Relaxed structures from a DFT study of butanal adsorbed on bare monoclinic WO3(001)

They can include metastable forms and reference structures, such as a clean host or a free molecule. Learned potentials proposed many of the starting structures, and made any amorphous part.

A slab (C4H8O97W32), relaxed in r2SCAN+rVV10 with the first 64 atoms held:
141
Lattice="10.4162 0 0 -0.0416 10.4161 0 0 0 37" pbc="T T F"
O 4.424 1.112 5
O 9.318 1.441 5.007
O 9.612 6.32 5
O 4.089 6.649 5.007
W 4.149 1.048 6.661
W 9.277 1.123 6.662
O 8.126 4.812 6.746
O 2.88 4.854 6.699
W 4.048 6.331 6.662
W 9.336 6.256 6.661
O 2.897 10.02 6.746
O 8.067 10.062 6.699
O 2.665 2.281 6.782
O 5.561 5.127 6.781
O 7.852 7.489 6.782
O 0.332 10.335 6.781
O 7.856 2.3 7.171
O 0.109 2.528 7.24
O 5.28 2.561 7.194
O 0.368 5.108 7.168
O 2.628 7.508 7.171
O 5.297 7.737 7.24
O 0.051 7.769 7.194
O 5.555 10.316 7.168
W 1.564 3.659 7.407
W 6.673 3.763 7.408
W 6.751 8.867 7.407
W 1.444 8.971 7.408
O 9.296 0.739 8.964
O 3.805 1.02 8.976
O 4.067 5.947 8.964
O 8.992 6.228 8.976
O 1.916 3.687 9.095
O 6.723 4.072 9.104
O 7.103 8.895 9.095
O 1.494 9.28 9.104
W 4.215 0.994 10.665
W 9.344 1.102 10.664
O 0.459 2.131 10.727
O 5.624 2.179 10.667
O 8.207 2.538 10.728
O 0.05 4.708 10.725
W 9.402 6.202 10.665
W 4.115 6.31 10.664
O 5.646 7.339 10.727
O 0.395 7.387 10.667
O 2.978 7.746 10.728
O 5.237 9.916 10.725
O 3.039 2.491 11.233
O 5.211 4.751 11.222
O 2.626 5.152 11.223
O 8.226 7.699 11.233
O -0.018 9.959 11.222
O 7.813 10.36 11.223
W 1.601 3.622 11.293
W 6.707 3.693 11.293
O 7.883 5.107 11.284
W 6.788 8.83 11.293
W 1.478 8.902 11.293
O 2.654 10.315 11.284
O 4.554 1.029 12.857
O 9.432 1.367 12.868
O 9.741 6.237 12.857
O 4.203 6.575 12.868
O 6.738 3.253 12.977
O 1.202 3.584 12.987
O 1.509 8.462 12.977
O 6.389 8.795 12.988
W 9.462 0.917 14.548
O 3.062 4.717 14.545
W 4.233 6.124 14.548
W 9.341 6.191 14.548
O 8.256 9.922 14.548
W 4.157 0.984 14.562
O 2.731 2.134 14.626
O 8.325 4.666 14.598
O 5.742 5.084 14.623
O 7.907 7.332 14.603
O 3.093 9.881 14.619
O 0.513 10.293 14.625
O 7.972 2.083 15.111
O 5.307 2.493 15.13
O 0.488 5.125 15.104
O 2.739 7.293 15.11
O 0.063 7.698 15.117
O 5.683 10.328 15.115
O 0.136 2.439 15.185
W 6.827 3.514 15.174
W 1.539 3.618 15.178
O 5.32 7.646 15.187
W 1.589 8.718 15.175
W 6.729 8.819 15.173
O 9.435 0.546 16.74
O 4.196 5.736 16.722
O 9.029 6.122 16.736
O 3.876 0.931 16.758
O 1.939 3.626 16.871
O 6.913 3.901 16.872
O 7.172 8.786 16.856
O 1.63 9.077 16.876
W 9.465 0.894 18.43
W 4.228 6.107 18.406
W 9.341 6.201 18.43
W 4.193 0.997 18.472
O 5.364 2.441 18.538
O 0.151 2.364 18.6
O 0.1 7.603 18.643
O 5.341 7.569 18.552
O 5.621 10.216 18.559
O 7.998 2.075 18.693
O 0.39 5.028 18.691
O 2.757 7.269 18.66
O 2.758 2.109 18.993
O 5.622 5.033 19.036
O 3.063 9.921 19.039
W 6.853 3.54 19.135
O 8.304 4.737 19.123
O 7.953 7.288 19.054
W 6.762 8.813 19.135
O 0.386 10.223 19.059
W 1.582 3.603 19.162
O 3.057 4.775 19.151
W 1.635 8.741 19.16
O 8.238 9.98 19.151
O 4.603 1.001 20.702
O 6.701 3.258 20.805
O 1.295 3.529 20.831
O 1.577 8.474 20.829
O 6.391 8.771 20.784
H 4.039 2.877 21.168
C 4.489 1.927 21.498
H 7.191 0.803 21.697
C 7.152 0.708 22.783
H 5.21 10.111 22.847
C 4.869 1.806 22.921
H 7.684 10.238 23.056
H 7.642 1.584 23.212
H 5.347 2.748 23.209
C 5.713 0.587 23.273
H 3.906 1.807 23.457
H 5.701 0.466 24.359

A slab (C4H8O97W32), relaxed in r2SCAN+rVV10 with the first 64 atoms held:
141
Lattice="10.4162 0 0 -0.0416 10.4161 0 0 0 37" pbc="T T F"
O 4.424 1.112 5
O 9.318 1.441 5.007
O 9.612 6.32 5
O 4.089 6.649 5.007
W 4.149 1.048 6.661
W 9.277 1.123 6.662
O 8.126 4.812 6.746
O 2.88 4.854 6.699
W 4.048 6.331 6.662
W 9.336 6.256 6.661
O 2.897 10.02 6.746
O 8.067 10.062 6.699
O 2.665 2.281 6.782
O 5.561 5.127 6.781
O 7.852 7.489 6.782
O 0.332 10.335 6.781
O 7.856 2.3 7.171
O 0.109 2.528 7.24
O 5.28 2.561 7.194
O 0.368 5.108 7.168
O 2.628 7.508 7.171
O 5.297 7.737 7.24
O 0.051 7.769 7.194
O 5.555 10.316 7.168
W 1.564 3.659 7.407
W 6.673 3.763 7.408
W 6.751 8.867 7.407
W 1.444 8.971 7.408
O 9.296 0.739 8.964
O 3.805 1.02 8.976
O 4.067 5.947 8.964
O 8.992 6.228 8.976
O 1.916 3.687 9.095
O 6.723 4.072 9.104
O 7.103 8.895 9.095
O 1.494 9.28 9.104
W 4.215 0.994 10.665
W 9.344 1.102 10.664
O 0.459 2.131 10.727
O 5.624 2.179 10.667
O 8.207 2.538 10.728
O 0.05 4.708 10.725
W 9.402 6.202 10.665
W 4.115 6.31 10.664
O 5.646 7.339 10.727
O 0.395 7.387 10.667
O 2.978 7.746 10.728
O 5.237 9.916 10.725
O 3.039 2.491 11.233
O 5.211 4.751 11.222
O 2.626 5.152 11.223
O 8.226 7.699 11.233
O -0.018 9.959 11.222
O 7.813 10.36 11.223
W 1.601 3.622 11.293
W 6.707 3.693 11.293
O 7.883 5.107 11.284
W 6.788 8.83 11.293
W 1.478 8.902 11.293
O 2.654 10.315 11.284
O 4.554 1.029 12.857
O 9.432 1.367 12.868
O 9.741 6.237 12.857
O 4.203 6.575 12.868
O 6.74 3.251 12.976
O 1.202 3.586 12.988
O 1.512 8.461 12.977
O 6.39 8.793 12.988
W 9.466 0.916 14.548
W 4.154 0.987 14.548
O 3.07 4.713 14.547
W 4.237 6.123 14.548
O 8.253 9.924 14.549
O 2.719 2.124 14.606
O 8.324 4.671 14.619
O 5.746 5.085 14.618
W 9.344 6.194 14.562
O 7.916 7.341 14.628
O 3.099 9.875 14.604
O 0.517 10.292 14.617
O 7.968 2.081 15.113
O 5.292 2.493 15.115
O 0.498 5.122 15.111
O 2.744 7.29 15.118
O 0.077 7.703 15.126
O 5.676 10.337 15.1
O 0.131 2.44 15.186
W 6.822 3.508 15.174
W 1.542 3.614 15.174
O 5.322 7.649 15.181
W 1.601 8.721 15.176
W 6.724 8.829 15.174
O 9.448 0.526 16.724
O 3.848 0.916 16.744
O 4.227 5.74 16.729
O 9.074 6.13 16.756
O 1.981 3.584 16.858
O 6.863 3.865 16.876
O 7.116 8.84 16.869
O 1.676 9.113 16.873
W 9.512 0.843 18.418
W 4.196 0.96 18.433
W 4.289 6.047 18.424
W 9.427 6.169 18.464
O 0.474 7.308 18.486
O 0.497 2.023 18.629
O 5.66 2.065 18.598
O 0.172 4.667 18.575
O 5.677 7.246 18.638
O 8.336 2.32 18.656
O 3.118 7.535 18.672
O 5.325 9.908 18.709
O 8.288 7.589 18.961
O 0.135 9.876 19.049
O 3.106 2.341 19.058
W 1.609 3.573 19.145
O 5.363 4.671 19.058
O 2.805 5.028 19.094
O 8.032 4.974 19.076
W 1.685 8.693 19.133
O 7.992 10.245 19.107
W 6.918 3.491 19.153
W 6.807 8.78 19.155
O 2.821 10.19 19.157
O 9.822 6.151 20.688
O 6.888 3.189 20.818
O 1.302 3.511 20.807
O 1.578 8.341 20.793
O 6.585 8.658 20.831
H 9.253 8.015 21.186
C 9.667 7.047 21.51
H 9.051 4.306 22.314
H 0.939 5.253 22.674
C 10 6.889 22.939
H 0.293 7.7 23.152
C 9.47 4.432 23.312
C 0.118 5.523 23.342
H 9.094 7.168 23.497
H 9.894 3.474 23.612
H 8.649 4.664 23.996
H 0.538 5.606 24.347

A slab (C4H8O97W32), relaxed in r2SCAN+rVV10 with the first 64 atoms held:
141
Lattice="10.4162 0 0 -0.0416 10.4161 0 0 0 37" pbc="T T F"
O 4.424 1.112 5
O 9.318 1.441 5.007
O 9.612 6.32 5
O 4.089 6.649 5.007
W 4.149 1.048 6.661
W 9.277 1.123 6.662
O 8.126 4.812 6.746
O 2.88 4.854 6.699
W 4.048 6.331 6.662
W 9.336 6.256 6.661
O 2.897 10.02 6.746
O 8.067 10.062 6.699
O 2.665 2.281 6.782
O 5.561 5.127 6.781
O 7.852 7.489 6.782
O 0.332 10.335 6.781
O 7.856 2.3 7.171
O 0.109 2.528 7.24
O 5.28 2.561 7.194
O 0.368 5.108 7.168
O 2.628 7.508 7.171
O 5.297 7.737 7.24
O 0.051 7.769 7.194
O 5.555 10.316 7.168
W 1.564 3.659 7.407
W 6.673 3.763 7.408
W 6.751 8.867 7.407
W 1.444 8.971 7.408
O 9.296 0.739 8.964
O 3.805 1.02 8.976
O 4.067 5.947 8.964
O 8.992 6.228 8.976
O 1.916 3.687 9.095
O 6.723 4.072 9.104
O 7.103 8.895 9.095
O 1.494 9.28 9.104
W 4.215 0.994 10.665
W 9.344 1.102 10.664
O 0.459 2.131 10.727
O 5.624 2.179 10.667
O 8.207 2.538 10.728
O 0.05 4.708 10.725
W 9.402 6.202 10.665
W 4.115 6.31 10.664
O 5.646 7.339 10.727
O 0.395 7.387 10.667
O 2.978 7.746 10.728
O 5.237 9.916 10.725
O 3.039 2.491 11.233
O 5.211 4.751 11.222
O 2.626 5.152 11.223
O 8.226 7.699 11.233
O -0.018 9.959 11.222
O 7.813 10.36 11.223
W 1.601 3.622 11.293
W 6.707 3.693 11.293
O 7.883 5.107 11.284
W 6.788 8.83 11.293
W 1.478 8.902 11.293
O 2.654 10.315 11.284
O 4.554 1.029 12.857
O 9.432 1.367 12.868
O 9.741 6.237 12.857
O 4.203 6.575 12.868
O 6.736 3.253 12.977
O 1.2 3.595 12.988
O 1.509 8.461 12.977
O 6.387 8.802 12.987
W 9.464 0.921 14.547
W 4.147 0.994 14.549
W 9.33 6.199 14.548
O 8.254 9.925 14.544
O 2.719 2.138 14.602
O 3.059 4.727 14.565
O 8.319 4.67 14.606
O 5.74 5.086 14.634
W 4.236 6.133 14.562
O 7.905 7.342 14.604
O 3.09 9.886 14.614
O 0.513 10.296 14.608
O 7.963 2.077 15.107
O 5.292 2.497 15.126
O 0.479 5.128 15.122
O 2.738 7.306 15.12
O 0.063 7.701 15.12
O 5.673 10.344 15.113
O 0.124 2.446 15.17
W 6.822 3.51 15.179
W 1.531 3.626 15.17
O 5.322 7.661 15.181
W 1.585 8.724 15.174
W 6.725 8.841 15.173
O 9.461 0.536 16.732
O 3.836 0.935 16.738
O 9.004 6.142 16.732
O 4.227 5.79 16.752
O 1.936 3.574 16.862
O 6.907 3.866 16.88
O 7.158 8.838 16.858
O 1.621 9.119 16.871
W 9.518 0.831 18.431
W 4.194 0.973 18.425
W 9.374 6.175 18.416
W 4.311 6.077 18.471
O 3.086 7.583 18.545
O 5.668 2.067 18.592
O 0.123 4.696 18.649
O 0.425 7.28 18.575
O 5.714 7.281 18.552
O 0.49 2.035 18.656
O 8.344 2.321 18.692
O 5.326 9.917 18.677
O 5.389 4.657 18.989
O 2.769 5.026 18.996
O 3.108 2.358 19.051
W 1.602 3.58 19.134
O 8.295 7.562 19.052
W 1.706 8.692 19.122
O 0.141 9.881 19.067
O 2.817 10.208 19.144
O 7.994 10.241 19.093
W 6.924 3.487 19.165
O 8.052 4.989 19.157
W 6.793 8.785 19.15
O 4.301 6.493 20.691
O 6.835 3.188 20.827
O 1.362 3.562 20.814
O 1.703 8.307 20.779
O 6.522 8.698 20.816
H 2.53 5.716 21.239
C 3.443 6.248 21.534
H 6.26 6.022 22.261
H 5.035 8.171 22.683
C 3.583 6.622 22.955
H 2.699 7.237 23.17
C 6.096 6.394 23.272
C 4.882 7.313 23.34
H 3.411 5.699 23.529
H 6.996 6.928 23.576
H 5.976 5.532 23.934
H 4.769 7.704 24.354

A slab (C4H8O97W32), relaxed in r2SCAN+rVV10 with the first 64 atoms held:
141
Lattice="10.4162 0 0 -0.0416 10.4161 0 0 0 37" pbc="T T F"
O 4.424 1.112 5
O 9.318 1.441 5.007
O 9.612 6.32 5
O 4.089 6.649 5.007
W 4.149 1.048 6.661
W 9.277 1.123 6.662
O 8.126 4.812 6.746
O 2.88 4.854 6.699
W 4.048 6.331 6.662
W 9.336 6.256 6.661
O 2.897 10.02 6.746
O 8.067 10.062 6.699
O 2.665 2.281 6.782
O 5.561 5.127 6.781
O 7.852 7.489 6.782
O 0.332 10.335 6.781
O 7.856 2.3 7.171
O 0.109 2.528 7.24
O 5.28 2.561 7.194
O 0.368 5.108 7.168
O 2.628 7.508 7.171
O 5.297 7.737 7.24
O 0.051 7.769 7.194
O 5.555 10.316 7.168
W 1.564 3.659 7.407
W 6.673 3.763 7.408
W 6.751 8.867 7.407
W 1.444 8.971 7.408
O 9.296 0.739 8.964
O 3.805 1.02 8.976
O 4.067 5.947 8.964
O 8.992 6.228 8.976
O 1.916 3.687 9.095
O 6.723 4.072 9.104
O 7.103 8.895 9.095
O 1.494 9.28 9.104
W 4.215 0.994 10.665
W 9.344 1.102 10.664
O 0.459 2.131 10.727
O 5.624 2.179 10.667
O 8.207 2.538 10.728
O 0.05 4.708 10.725
W 9.402 6.202 10.665
W 4.115 6.31 10.664
O 5.646 7.339 10.727
O 0.395 7.387 10.667
O 2.978 7.746 10.728
O 5.237 9.916 10.725
O 3.039 2.491 11.233
O 5.211 4.751 11.222
O 2.626 5.152 11.223
O 8.226 7.699 11.233
O -0.018 9.959 11.222
O 7.813 10.36 11.223
W 1.601 3.622 11.293
W 6.707 3.693 11.293
O 7.883 5.107 11.284
W 6.788 8.83 11.293
W 1.478 8.902 11.293
O 2.654 10.315 11.284
O 4.554 1.029 12.857
O 9.432 1.367 12.868
O 9.741 6.237 12.857
O 4.203 6.575 12.868
O 6.727 3.256 12.978
O 1.203 3.591 12.988
O 1.501 8.464 12.977
O 6.392 8.798 12.988
W 9.457 0.924 14.548
W 4.148 0.984 14.549
W 9.333 6.188 14.548
O 8.257 9.919 14.542
O 2.721 2.133 14.611
O 3.062 4.724 14.566
O 8.318 4.665 14.597
W 4.226 6.138 14.563
O 7.907 7.335 14.616
O 3.089 9.882 14.608
O 0.512 10.298 14.622
O 5.734 5.089 14.654
O 7.958 2.075 15.089
O 5.288 2.493 15.134
O 0.484 5.127 15.116
O 2.73 7.307 15.101
O 0.058 7.699 15.13
O 5.679 10.341 15.108
O 0.124 2.446 15.174
W 6.814 3.51 15.175
W 1.535 3.619 15.175
O 5.322 7.664 15.179
W 1.575 8.726 15.177
W 6.729 8.835 15.172
O 9.435 0.554 16.726
O 3.836 0.904 16.739
O 9.015 6.107 16.737
O 4.185 5.838 16.757
O 1.94 3.58 16.865
O 6.923 3.854 16.875
O 7.157 8.835 16.862
O 1.633 9.106 16.877
W 4.2 0.939 18.425
W 9.503 0.858 18.423
W 9.388 6.14 18.421
W 4.285 6.089 18.481
O 0.49 2.031 18.64
O 5.667 2.041 18.583
O 0.425 7.271 18.566
O 5.722 7.267 18.552
O 3.085 7.579 18.628
O 8.332 2.321 18.699
O 0.131 4.681 18.669
O 5.322 9.887 18.678
O 5.378 4.637 18.927
O 2.777 5.016 19.031
O 3.114 2.338 19.052
O 8.309 7.549 19.051
W 1.658 8.701 19.142
W 6.821 8.762 19.134
O 0.121 9.885 19.052
O 7.988 10.234 19.095
W 6.89 3.493 19.157
W 1.629 3.561 19.16
O 8.042 4.983 19.161
O 2.81 10.195 19.163
O 4.419 6.335 20.713
O 6.787 3.195 20.819
O 1.361 3.506 20.829
O 1.607 8.35 20.802
O 6.517 8.661 20.805
H 4.04 8.281 21.071
C 4.365 7.308 21.459
H 6.904 6.005 21.681
C 6.878 5.956 22.77
H 4.918 5.066 22.908
C 4.675 7.199 22.901
H 7.405 5.049 23.069
H 7.427 6.818 23.155
H 5.195 8.117 23.193
C 5.445 5.943 23.29
H 3.695 7.253 23.399
H 5.444 5.864 24.38
